Relaxed structures from a DFT study of these cases:
- the reaction Al(Me2amd)* + F* + H(Me2amd)(g) → Al(Me2amd)2* + HF(g) (Me2amd = N,N'-dimethylacetamidinate) at a top Al atom (originally bonded to 2 O and 2 F) on amorphous Al2O3 with 7.2 F per nm²
- the reaction Al(Me2amd)2* + F* → Al vacancy + AlF(Me2amd)2(g) (Me2amd = N,N'-dimethylacetamidinate) at a top Al atom (originally bonded to 2 O and 2 F) on amorphous Al2O3 with 7.2 F per nm²
- the reaction Al* + 3 F* → Al vacancy + AlF3(g) at a top Al atom (originally bonded to 2 O and 2 F) on amorphous Al2O3 with 7.2 F per nm²
- the reaction Al* + 3 F* + 2 H(Me2amd)(g) → Al vacancy + AlF(Me2amd)2(g) + 2 HF(g) (Me2amd = N,N'-dimethylacetamidinate) at a top Al atom (originally bonded to 2 O and 2 F) on amorphous Al2O3 with 7.2 F per nm²
- a top Al atom (originally bonded to 2 O and 2 F) carrying 1 Me2amd (the surface has 1 F fewer; Me2amd = N,N'-dimethylacetamidinate) on amorphous Al2O3 with 7.2 F per nm²
- a top Al atom (originally bonded to 2 O and 2 F) carrying 2 Me2amd (the surface has 2 F fewer; Me2amd = N,N'-dimethylacetamidinate) on amorphous Al2O3 with 7.2 F per nm²

They can include metastable forms and reference structures, such as a clean host or a free molecule. Learned potentials proposed many of the starting structures, and made any amorphous part.

A slab (Al36C8F6H24N4O53), relaxed in r2SCAN+rVV10 with the first 52 atoms held:
131
Lattice="10.3634 0 0 -0.0736 10.699 0 0 0 30" pbc="T T F"
H 0.559 4.656 6
H 9.607 0.713 6.199
H 5.632 10.403 6.731
O 0.467 5.129 6.829
O 9.748 10.666 6.761
H 9.216 6.821 7.071
O 5.081 10.394 7.52
H 5.85 3.325 7.611
H 1.074 0.032 7.696
O 8.667 6.339 7.703
O 9.895 2.857 7.856
O 7.309 9.059 7.923
O 7.394 1.112 8.008
O 5.21 2.731 8.013
O 2.407 3.369 8.13
Al 9.449 4.684 8.081
Al 1.776 5.05 8.104
O 2.843 6.349 8.106
Al 8.641 10.293 8.097
O 1.708 0.529 8.281
Al 1.059 2.227 8.485
Al 5.694 1.061 8.626
O 7.882 4.029 8.639
O 9.609 8.793 8.656
Al 8.473 2.212 8.85
Al 5.698 9.097 8.78
Al 8.071 7.672 8.858
O 3.776 9.044 9.201
Al 3.864 3.176 9.336
O 0.419 4.942 9.326
O 9.387 0.712 9.424
Al 3.141 7.388 9.432
O 4.031 1.361 9.509
O 6.329 7.542 9.528
Al 2.936 10.63 9.5
O 5.972 10.427 9.972
Al 6.879 4.149 10.114
O 0.801 2.328 10.245
O 5.134 4.168 10.174
Al 10.305 8.272 10.16
O 1.593 7.613 10.329
O 9.011 7.104 10.36
O 7.605 2.534 10.503
O 2.728 4.054 10.619
Al 0.226 0.58 10.739
O 4.096 6.629 10.674
Al 0.954 4.024 10.781
O 1.936 10.629 10.955
O 7.274 5.504 11.122
Al 5.875 6.843 11.183
O 9.971 9.604 11.252
Al 4.009 4.947 11.604
Al 8.886 5.901 11.673
Al 5.93 10.089 11.651
O 10.047 4.534 11.899
Al 1.972 7.347 12.04
Al 8.106 1.832 12.069
O 9.801 1.254 12.242
O 6.388 8.441 12.237
O 2.353 5.753 12.416
O 6.991 0.533 12.556
O 5.284 5.873 12.582
O 4.459 10.551 12.574
O 0.306 7.515 12.694
Al 2.612 10.447 12.677
Al 10.048 9.201 12.935
O 2.837 8.53 13.05
O 8.037 3.176 13.188
O 3.679 3.981 13.193
O 2.352 1.499 13.251
O 8.683 5.904 13.501
O 0.976 10.195 13.525
Al 0.581 1.238 13.681
Al 9.65 4.207 13.732
Al 5.581 0.537 13.911
O 5.45 2.294 13.949
Al 2.395 4.978 14.034
Al 7.058 8.581 13.978
O 8.83 8.573 14.012
Al 3.635 2.45 14.057
Al 5.18 5.93 14.29
Al 10.08 6.897 14.322
O 0.134 2.792 14.391
O 0.662 5.344 14.416
Al 6.887 3.123 14.56
Al 2.809 7.939 14.723
O 3.496 6.297 14.818
O 6.516 7.092 14.778
O 6.451 10.037 14.867
F 9.814 0.667 15.037
F 4.031 0.77 14.966
O 6.183 4.687 15.056
Al 7.709 5.691 15.073
F 1.097 7.8 15.2
F 2.739 3.467 15.284
O 8.602 4.124 15.387
O 7.523 1.784 15.578
Al 9.228 2.358 15.632
F 9.023 6.675 15.842
F 3.491 8.933 15.85
Al 7.086 0.222 16.441
H 8.512 8.668 16.977
H 5.296 2.932 17.054
H 3.819 1.992 17.25
H 4.972 7.72 17.339
N 5.637 0.927 17.448
N 9.741 2.104 17.404
H 0.248 3.989 17.389
N 8.683 10.698 17.423
C 4.844 2.114 17.618
H 6.709 7.534 17.563
N 6.072 9.507 17.602
H 10.035 9.087 17.72
C 8.963 9.294 17.742
C 9.594 0.894 17.945
C 5.84 8.111 17.879
H 3.101 10.231 17.87
C 5.187 10.431 17.913
C 0.224 3.11 18.035
H 1.255 2.767 18.163
C 3.894 10.21 18.622
H 4.794 2.437 18.666
H 8.549 8.982 18.707
H 1.084 0.303 18.85
H 10.199 3.424 19.009
H 5.697 7.919 18.95
C 0.059 0.541 19.149
H 3.861 9.245 19.123
H 3.781 0.307 19.345
H 9.943 10.39 19.687
H 0.116 1.393 19.825

A slab (Al36C8F6H24N4O53), relaxed in r2SCAN+rVV10 with the first 52 atoms held:
131
Lattice="10.3634 0 0 -0.0736 10.699 0 0 0 30" pbc="T T F"
H 0.559 4.656 6
H 9.607 0.713 6.199
H 5.632 10.403 6.731
O 0.467 5.129 6.829
O 9.748 10.666 6.761
H 9.216 6.821 7.071
O 5.081 10.394 7.52
H 5.85 3.325 7.611
H 1.074 0.032 7.696
O 8.667 6.339 7.703
O 9.895 2.857 7.856
O 7.309 9.059 7.923
O 7.394 1.112 8.008
O 5.21 2.731 8.013
O 2.407 3.369 8.13
Al 9.449 4.684 8.081
Al 1.776 5.05 8.104
O 2.843 6.349 8.106
Al 8.641 10.293 8.097
O 1.708 0.529 8.281
Al 1.059 2.227 8.485
Al 5.694 1.061 8.626
O 7.882 4.029 8.639
O 9.609 8.793 8.656
Al 8.473 2.212 8.85
Al 5.698 9.097 8.78
Al 8.071 7.672 8.858
O 3.776 9.044 9.201
Al 3.864 3.176 9.336
O 0.419 4.942 9.326
O 9.387 0.712 9.424
Al 3.141 7.388 9.432
O 4.031 1.361 9.509
O 6.329 7.542 9.528
Al 2.936 10.63 9.5
O 5.972 10.427 9.972
Al 6.879 4.149 10.114
O 0.801 2.328 10.245
O 5.134 4.168 10.174
Al 10.305 8.272 10.16
O 1.593 7.613 10.329
O 9.011 7.104 10.36
O 7.605 2.534 10.503
O 2.728 4.054 10.619
Al 0.226 0.58 10.739
O 4.096 6.629 10.674
Al 0.954 4.024 10.781
O 1.936 10.629 10.955
O 7.274 5.504 11.122
Al 5.875 6.843 11.183
O 9.971 9.604 11.252
Al 4.009 4.947 11.604
Al 5.95 10.072 11.63
Al 8.888 5.895 11.67
O 10.019 4.498 11.904
Al 8.053 1.809 12.079
Al 1.962 7.345 12.056
O 9.76 1.251 12.233
O 6.401 8.422 12.235
O 2.319 5.729 12.391
O 4.427 10.506 12.405
O 6.918 0.54 12.589
O 5.28 5.874 12.574
O 0.279 7.49 12.68
Al 2.625 10.411 12.748
Al 10.034 9.177 12.928
O 2.81 8.495 13.13
O 7.88 3.118 13.227
O 3.732 4.033 13.206
O 2.319 1.497 13.297
O 8.649 5.871 13.496
O 0.944 10.188 13.526
Al 0.518 1.214 13.68
Al 9.62 4.206 13.751
Al 5.387 0.31 13.921
Al 3.51 2.541 14.01
Al 2.351 5.03 14.029
Al 7.049 8.503 13.977
O 8.821 8.529 14.01
O 5.187 2.04 14.262
Al 5.139 5.876 14.279
Al 10.022 6.897 14.326
O 0.078 2.77 14.378
O 0.626 5.35 14.411
Al 6.715 2.978 14.57
F 3.742 10.617 14.706
O 3.464 6.281 14.808
O 6.484 7.017 14.779
Al 2.772 7.938 14.826
O 6.43 9.947 14.851
F 9.736 0.649 15.014
O 6.124 4.595 15.026
Al 7.666 5.61 15.064
F 2.629 3.516 15.237
F 1.026 7.798 15.197
O 8.61 4.114 15.406
O 7.463 1.754 15.617
Al 9.159 2.353 15.624
F 8.96 6.647 15.834
F 3.323 8.605 16.234
Al 7.036 0.158 16.418
H 3.645 1.77 17.003
H 5.085 2.795 17.015
H 8.517 8.637 16.96
N 5.489 0.786 17.334
N 9.693 2.079 17.39
H 0.204 3.962 17.375
N 8.633 10.669 17.416
C 4.624 1.923 17.48
H 5.024 7.577 17.526
H 6.784 7.47 17.564
N 6.062 9.414 17.592
H 10.02 9.091 17.722
C 8.943 9.271 17.734
C 9.535 0.876 17.94
C 5.127 10.293 17.874
C 0.161 3.092 18.031
C 5.929 8.023 17.951
H 3.027 10.23 18.023
H 1.187 2.747 18.195
H 4.439 2.18 18.531
H 8.529 8.944 18.692
C 3.888 10.056 18.669
H 1.02 0.346 18.901
H 10.11 3.419 18.99
H 5.913 7.873 19.038
H 3.831 9.037 19.041
C 10.341 0.541 19.165
H 3.913 0.057 19.506
H 9.877 10.371 19.684
H 10.341 1.388 19.849

A slab (Al36C8F6H24N4O53), relaxed in r2SCAN+rVV10 with the first 52 atoms held:
131
Lattice="10.3634 0 0 -0.0736 10.699 0 0 0 30" pbc="T T F"
H 0.559 4.656 6
H 9.607 0.713 6.199
H 5.632 10.403 6.731
O 0.467 5.129 6.829
O 9.748 10.666 6.761
H 9.216 6.821 7.071
O 5.081 10.394 7.52
H 5.85 3.325 7.611
H 1.074 0.032 7.696
O 8.667 6.339 7.703
O 9.895 2.857 7.856
O 7.309 9.059 7.923
O 7.394 1.112 8.008
O 5.21 2.731 8.013
O 2.407 3.369 8.13
Al 9.449 4.684 8.081
Al 1.776 5.05 8.104
O 2.843 6.349 8.106
Al 8.641 10.293 8.097
O 1.708 0.529 8.281
Al 1.059 2.227 8.485
Al 5.694 1.061 8.626
O 7.882 4.029 8.639
O 9.609 8.793 8.656
Al 8.473 2.212 8.85
Al 5.698 9.097 8.78
Al 8.071 7.672 8.858
O 3.776 9.044 9.201
Al 3.864 3.176 9.336
O 0.419 4.942 9.326
O 9.387 0.712 9.424
Al 3.141 7.388 9.432
O 4.031 1.361 9.509
O 6.329 7.542 9.528
Al 2.936 10.63 9.5
O 5.972 10.427 9.972
Al 6.879 4.149 10.114
O 0.801 2.328 10.245
O 5.134 4.168 10.174
Al 10.305 8.272 10.16
O 1.593 7.613 10.329
O 9.011 7.104 10.36
O 7.605 2.534 10.503
O 2.728 4.054 10.619
Al 0.226 0.58 10.739
O 4.096 6.629 10.674
Al 0.954 4.024 10.781
O 1.936 10.629 10.955
O 7.274 5.504 11.122
Al 5.875 6.843 11.183
O 9.971 9.604 11.252
Al 4.009 4.947 11.604
Al 5.936 10.096 11.638
Al 8.891 5.862 11.67
O 10.04 4.476 11.912
Al 1.999 7.358 12.041
Al 8.064 1.879 12.122
O 9.797 1.303 12.226
O 6.362 8.445 12.208
O 2.38 5.762 12.433
O 4.451 10.572 12.519
O 6.961 0.549 12.569
O 5.271 5.902 12.565
O 0.346 7.537 12.739
Al 2.627 10.473 12.687
Al 10.056 9.217 12.951
O 2.398 1.579 13.147
O 2.812 8.574 13.077
O 3.745 3.958 13.177
O 7.997 3.177 13.267
Al 0.672 1.351 13.53
O 8.726 5.911 13.485
O 0.922 10.301 13.598
Al 9.574 4.065 13.788
Al 5.541 0.515 13.89
Al 7.048 8.577 13.923
Al 2.448 4.942 14.027
O 8.774 8.712 13.959
Al 3.705 2.452 14.079
O 5.511 2.227 14.236
Al 5.218 5.94 14.267
Al 10.182 6.753 14.3
O 0.693 5.186 14.385
O 0.08 2.606 14.542
Al 2.838 7.908 14.731
F 3.901 0.649 14.839
O 3.527 6.276 14.806
O 6.53 7.124 14.771
O 6.358 9.981 14.84
Al 6.983 3.086 14.932
O 6.24 4.728 14.938
Al 7.732 5.716 15.033
F 1.136 7.696 15.196
F 2.783 3.457 15.27
O 8.607 4.142 15.42
O 7.985 1.613 15.464
F 9.097 6.704 15.769
F 3.454 8.887 15.9
Al 9.46 2.441 16.067
Al 7.259 0.21 16.154
H 2.061 0.34 16.34
N 10.341 0.723 16.643
H 1.612 2.029 16.581
C 1.395 1.009 16.893
N 6.35 3.076 17.003
N 8.488 9.968 17.066
C 9.799 10.29 17.134
N 5.862 0.818 17.223
H 5.079 9.558 17.319
H 7.399 4.825 17.408
H 1.369 9.388 17.429
H 5.63 5.03 17.495
H 8.469 7.882 17.539
C 5.732 2.103 17.632
F 9.771 3.122 17.573
H 3.935 0.035 17.669
C 6.461 4.348 17.709
H 0.017 8.304 17.737
H 6.935 8.711 17.682
C 8.008 8.822 17.841
C 0.361 9.33 17.829
C 4.919 10.509 17.821
H 1.636 0.946 17.958
H 3.896 1.835 18.693
C 4.839 2.364 18.819
H 6.543 4.22 18.789
H 4.617 3.418 18.939
H 8.166 8.962 18.915
H 0.41 9.572 18.896
H 5.104 10.377 18.893
H 5.292 1.989 19.741

A slab (Al36C8F6H24N4O53), relaxed in r2SCAN+rVV10 with the first 52 atoms held:
131
Lattice="10.3634 0 0 -0.0736 10.699 0 0 0 30" pbc="T T F"
H 0.559 4.656 6
H 9.607 0.713 6.199
H 5.632 10.403 6.731
O 0.467 5.129 6.829
O 9.748 10.666 6.761
H 9.216 6.821 7.071
O 5.081 10.394 7.52
H 5.85 3.325 7.611
H 1.074 0.032 7.696
O 8.667 6.339 7.703
O 9.895 2.857 7.856
O 7.309 9.059 7.923
O 7.394 1.112 8.008
O 5.21 2.731 8.013
O 2.407 3.369 8.13
Al 9.449 4.684 8.081
Al 1.776 5.05 8.104
O 2.843 6.349 8.106
Al 8.641 10.293 8.097
O 1.708 0.529 8.281
Al 1.059 2.227 8.485
Al 5.694 1.061 8.626
O 7.882 4.029 8.639
O 9.609 8.793 8.656
Al 8.473 2.212 8.85
Al 5.698 9.097 8.78
Al 8.071 7.672 8.858
O 3.776 9.044 9.201
Al 3.864 3.176 9.336
O 0.419 4.942 9.326
O 9.387 0.712 9.424
Al 3.141 7.388 9.432
O 4.031 1.361 9.509
O 6.329 7.542 9.528
Al 2.936 10.63 9.5
O 5.972 10.427 9.972
Al 6.879 4.149 10.114
O 0.801 2.328 10.245
O 5.134 4.168 10.174
Al 10.305 8.272 10.16
O 1.593 7.613 10.329
O 9.011 7.104 10.36
O 7.605 2.534 10.503
O 2.728 4.054 10.619
Al 0.226 0.58 10.739
O 4.096 6.629 10.674
Al 0.954 4.024 10.781
O 1.936 10.629 10.955
O 7.274 5.504 11.122
Al 5.875 6.843 11.183
O 9.971 9.604 11.252
Al 4.009 4.947 11.604
Al 5.914 10.097 11.64
Al 8.888 5.868 11.681
O 10.067 4.509 11.919
Al 8.089 1.853 12.079
Al 1.98 7.371 12.051
O 9.798 1.288 12.221
O 6.329 8.451 12.225
O 2.381 5.781 12.439
O 4.435 10.589 12.534
O 6.96 0.552 12.555
O 5.287 5.881 12.577
Al 2.602 10.476 12.689
O 0.329 7.553 12.755
Al 10.026 9.23 12.957
O 8.024 3.254 13.109
O 2.801 8.586 13.083
O 2.377 1.569 13.174
O 3.725 3.973 13.173
O 8.715 5.938 13.494
Al 0.64 1.352 13.571
O 0.899 10.299 13.611
Al 9.625 4.072 13.793
Al 5.546 0.555 13.869
Al 7.006 8.594 13.95
Al 2.439 4.957 14.035
O 8.728 8.751 13.957
O 5.513 2.29 14.107
Al 3.684 2.466 14.071
Al 5.203 5.908 14.287
Al 10.179 6.759 14.314
O 0.69 5.199 14.388
O -0.009 2.589 14.546
Al 7.039 3.134 14.598
Al 2.844 7.922 14.741
O 3.522 6.283 14.813
O 6.507 7.111 14.777
F 3.957 0.754 14.89
O 6.314 10.024 14.867
O 6.212 4.69 15.043
Al 7.72 5.736 15.055
F 1.142 7.702 15.207
O 7.892 1.688 15.304
F 2.78 3.477 15.265
O 8.562 4.161 15.36
F 9.088 6.719 15.784
F 3.5 8.913 15.881
Al 7.276 0.292 16.12
Al 9.3 2.544 16.214
H 1.911 0.252 16.336
H 1.558 1.988 16.459
N 10.24 0.779 16.735
C 1.325 1.01 16.863
N 8.433 9.977 17.024
H 4.651 10.32 17.122
F 0.039 3.406 17.185
C 9.728 10.312 17.167
N 6.187 1.082 17.398
H 8.326 7.916 17.575
H 6.804 8.789 17.569
H 1.302 9.444 17.581
H 4.075 1.145 17.678
N 7.738 2.815 17.733
H -0.041 8.304 17.65
C 4.921 0.463 17.783
C 7.868 8.879 17.803
H 1.634 1.022 17.913
C 0.262 9.326 17.863
C 6.582 2.23 18.005
H 8.893 4.529 17.998
H 7.15 4.814 18.206
C 7.972 4.109 18.387
H 4.812 3.346 18.453
H 4.938 0.088 18.813
H 7.951 9.058 18.88
H 0.189 9.474 18.945
C 5.612 2.829 18.992
H 8.097 4.01 19.471
H 5.139 2.055 19.592
H 6.082 3.541 19.659
